Relaxed structures: PtSe2 on MoSSe

In the stack, the two sheets are strained by up to about 3% to share a cell.

The stack (Mo4Pt3S4Se10), relaxed in r2SCAN+rVV10:
21
Lattice="6.4348 0 0 -3.2174 5.5727 0 0 0 23.3775" pbc="T T F"
S 0 1.858 6.992
S 3.218 1.858 6.992
S -1.608 4.644 6.991
S 1.609 4.644 6.992
Mo 0 0 8.522
Mo 3.219 0.001 8.522
Mo -1.609 2.787 8.522
Mo 1.609 2.785 8.523
Se -0.003 1.858 10.226
Se 3.218 1.858 10.229
Se -1.607 4.648 10.22
Se 1.609 4.639 10.223
Se 4.598 0.174 13.736
Se 1.386 2.028 13.734
Se -1.837 3.879 13.739
Pt 0.309 0.17 15.048
Pt 0.31 3.885 15.049
Pt 3.527 2.027 15.053
Se 2.455 0.169 16.366
Se -0.761 2.028 16.366
Se 2.455 3.886 16.366
